Relaxed crystal structures

Li2GeS3 (Cmc21), relaxed in r2SCAN+rVV10:
{"group": "Cmc2_1", "cell": {"a": 11.69, "b": 6.75, "c": 6.115}, "sites": [["Li", "8b", 0.1668, 0.3464, 0.98], ["Ge", "4a", 0, 0.1667, 0.4655], ["S", "8b", 0.157, 0.3116, 0.3699], ["S", "4a", 0, 0.1523, 0.8437]]}

Rb2GeS3 (C2/m), relaxed in r2SCAN+rVV10:
{"group": "C2/m", "cell": {"a": 11.852, "b": 7.304, "c": 9.064, "beta": 97.67}, "sites": [["Rb", "4i", 0.12, 0.5, -0.114], ["Rb", "4i", 0.1682, 0, 0.5863], ["Ge", "4i", 1.0637, 0, 0.1637], ["S", "8j", 1.1038, 0.2534, 0.2789], ["S", "4i", 0.1256, 0, -0.0655]]}

Na2GeS3 (Cmc21), relaxed in r2SCAN+rVV10:
{"group": "Cmc2_1", "cell": {"a": 13.111, "b": 7.701, "c": 5.827}, "sites": [["Na", "8b", 0.1645, 0.3445, 0.95], ["Ge", "4a", 0, 0.1616, 0.5079], ["S", "8b", 0.1414, 0.2969, 0.4361], ["S", "4a", 0, 0.1195, 0.896]]}

Al2GeS4 (I4), relaxed in r2SCAN+rVV10:
{"group": "I4", "cell": {"a": 7.116, "c": 5.979}, "sites": [["Al", "4b", 0, 0.5, 0.25], ["Ge", "2a", 0, 0, 0.1398], ["S", "8c", 0.1542, 0.6832, 0.0004]]}

Ge3S4F4 (P-4), relaxed in r2SCAN+rVV10:
{"group": "P-4", "cell": {"a": 5.253, "c": 7.737}, "sites": [["Ge", "1a", 0, 0, 0], ["Ge", "2g", 0.5, 0, 0.2949], ["S", "4h", 0.2414, 0.2592, 0.1574], ["F", "4h", 0.6745, 0.2014, 0.4232]]}

Ba2GeS4 (P21/m), relaxed in r2SCAN+rVV10:
{"group": "P2_1/m", "cell": {"a": 6.699, "b": 6.79, "c": 8.905, "beta": 109.34}, "sites": [["Ba", "2e", 0.2079, 0.25, 0.5416], ["Ba", "2e", 0.7056, 0.75, 0.9205], ["Ge", "2e", 0.7954, 0.25, 0.7143], ["S", "4f", 1.0081, -0.006, 0.776], ["S", "2e", 0.6386, 0.25, 0.451], ["S", "2e", 0.5837, 0.25, 0.8594]]}
